Relaxed structures from a DFT study of the aqueous equilibrium [Sn(OH)6]²⁻ + C3H4O4 ⇌ [Sn(C3H2O4)(OH)4]²⁻ + 2 H2O; ligand, in any protonation state: malonate

They can include metastable forms and fragments. Learned potentials proposed many of the starting structures.

A dissolved species (3 C, 6 H, 8 O and 1 Sn atoms, charge -2, singlet), relaxed in B3LYP-D4 in a continuum of water:
18
pbc="F F F"
Sn 0.716 0.468 0.718
O -1.423 0.422 0.356
C -2.075 -0.234 -0.543
O -3.295 -0.091 -0.709
C -1.324 -1.252 -1.397
C -0.03 -0.783 -2.055
O 0.855 -0.182 -1.33
O 0.158 -1.02 -3.256
H -1.997 -1.643 -2.167
H -1.048 -2.081 -0.723
O 0.194 1.119 2.599
O 0.708 2.352 -0.114
O 0.667 -1.525 1.216
O 2.762 0.456 0.909
H 0.996 1.279 3.119
H 0.591 3.005 0.594
H 0.431 -1.606 2.153
H 3.114 1.315 0.63

A dissolved species (3 C, 8 H, 9 O and 1 Sn atoms, charge -2, singlet), relaxed in B3LYP-D4 in a continuum of water:
21
pbc="F F F"
Sn -0.18 -0.692 -1.287
O -0.905 -0.837 0.736
C -0.537 -0.627 1.956
O -1.091 -1.194 2.91
C 0.563 0.394 2.233
C -0.052 1.805 2.327
O -0.331 2.259 3.457
O -0.263 2.426 1.233
H 1.035 0.147 3.19
H 1.309 0.369 1.43
O 1.608 -1.358 -0.555
O -2.003 0.189 -1.579
O 0.529 -0.316 -3.185
O -0.83 -2.606 -1.643
O 0.542 1.387 -0.916
H 2.253 -1.376 -1.278
H -2.052 0.506 -2.494
H 0.447 -1.119 -3.722
H -1.762 -2.591 -1.91
H 0.208 1.811 -0.024
H 1.512 1.422 -0.879

A dissolved species (3 C, 6 H, 8 O and 1 Sn atoms, charge -2, singlet), relaxed in B3LYP-D4 in a continuum of water:
18
pbc="F F F"
Sn 0.376 0.809 -0.687
O 0.323 0.465 1.452
C -0.119 -0.564 2.093
O -0.02 -0.667 3.324
C -0.824 -1.669 1.31
C -0.113 -2.192 0.067
O 0.324 -1.343 -0.803
O -0.002 -3.415 -0.097
H -1.04 -2.506 1.981
H -1.782 -1.243 0.965
O -1.675 0.904 -0.528
O 2.41 0.537 -0.582
O 0.297 0.766 -2.744
O 0.646 2.824 -0.389
H -2.046 1.018 -1.416
H 2.845 1.399 -0.499
H 0.614 1.611 -3.099
H -0.216 3.266 -0.348

A dissolved species (3 C, 8 H, 9 O and 1 Sn atoms, charge -2, singlet), relaxed in B3LYP-D4 in a continuum of water:
21
pbc="F F F"
Sn -0.117 -0.7 -1.297
O -0.881 -0.881 0.711
C -0.588 -0.614 1.94
O -1.2 -1.141 2.883
C 0.496 0.417 2.242
C -0.132 1.823 2.305
O -0.449 2.285 3.421
O -0.315 2.432 1.199
H 0.938 0.181 3.216
H 1.269 0.39 1.465
O 1.668 -1.334 -0.528
O -1.824 0.332 -1.75
O 0.715 -0.555 -3.173
O -0.957 -2.559 -1.542
O 0.577 1.384 -0.908
H 2.317 -1.408 -1.245
H -2.553 -0.3 -1.846
H 0.09 -0.124 -3.777
H -0.803 -2.857 -2.452
H 0.206 1.814 -0.032
H 1.544 1.417 -0.831

A dissolved species with 12 outer waters (3 C, 30 H, 20 O and 1 Sn atoms, charge -2, singlet), relaxed in B3LYP-D4 in a continuum of water:
54
pbc="F F F"
Sn -0.332 0.46 0.326
O -0.267 -0.176 2.383
C -0.607 -1.299 2.911
O -0.439 -1.523 4.122
C -1.279 -2.368 2.058
C -0.741 -2.623 0.659
O -0.447 -1.628 -0.102
O -0.642 -3.795 0.26
H -1.298 -3.312 2.61
H -2.325 -2.04 1.928
O -2.381 0.563 0.612
O 1.702 0.205 0.243
O -0.544 0.717 -1.695
O -0.056 2.404 0.963
H -2.834 0.64 -0.252
H 2.159 0.89 0.764
H 0.014 1.447 -2.061
H -0.865 2.742 1.398
O -1.122 -3.88 5.369
H -0.881 -3.037 4.913
H -0.869 -3.739 6.293
O 3.566 1.746 -3.008
H 3.368 0.83 -2.682
H 3.858 1.63 -3.925
O 2.427 2.475 2.026
H 1.485 2.568 1.731
H 2.898 3.192 1.576
O 2.818 -0.671 -1.999
H 2.427 -0.332 -1.141
H 2.023 -0.855 -2.558
O 0.854 4.37 -0.614
H 0.147 5.029 -0.691
H 0.481 3.655 -0.026
O -3.167 0.804 -2.185
H -3.436 1.713 -2.382
H -2.172 0.835 -2.127
O -2.707 2.884 1.993
H -2.725 2.044 1.465
H -3.183 3.531 1.451
O -4.103 -0.326 2.513
H -3.462 -0.025 1.819
H -4.53 0.488 2.816
O 0.967 2.737 -2.832
H 0.972 3.387 -2.09
H 1.899 2.428 -2.913
O 0.452 -1.237 -3.324
H -0.003 -0.61 -2.706
H 0.366 -2.134 -2.927
O 3.229 -3.338 -1.511
H 3.914 -3.668 -2.111
H 3.185 -2.363 -1.68
O 0.573 -3.84 -2.256
H 0.109 -3.843 -1.386
H 1.524 -3.754 -2.02
